Relaxed surfaces of InGa2Te3 (C2/m)

Miller indices refer to the conventional cell with roughly a = 24.0 Å, b = 4.2 Å, c = 8.9 Å, beta = 111.8°. A slab's termination, or an adsorbate's site, needn't be the most stable one. Unless it was free, the lattice is the bulk crystal's, which may come from another functional.

A (001) slab (8 Ga, 4 In and 12 Te atoms), relaxed in r2SCAN+rVV10:
24
Lattice="4.131 0 0 2.0655 11.9574 0 0 0 28.4854" pbc="T T F"
Te 2.063 8.496 7.116
Te 2.063 0.524 8.021
Te 4.129 4.882 8.082
Ga 4.129 7.501 8.495
In 2.063 10.732 8.853
Ga 2.064 4.34 9.719
Ga 2.063 1.981 10.267
In 4.129 7.53 11.095
Ga 2.063 10.772 11.451
Te 4.128 1.43 11.902
Te 2.064 5.798 11.967
Te 4.129 9.771 12.82
Te 2.068 11.622 15.665
Te 2.067 3.637 16.518
Te 4.134 8.005 16.583
Ga 4.133 10.62 17.035
In 4.133 1.905 17.39
Ga 2.068 7.454 18.218
Ga 2.067 5.095 18.766
In 4.134 10.66 19.632
Ga 4.133 1.934 19.99
Te 4.133 4.553 20.404
Te 2.068 8.911 20.464
Te 2.068 0.939 21.37
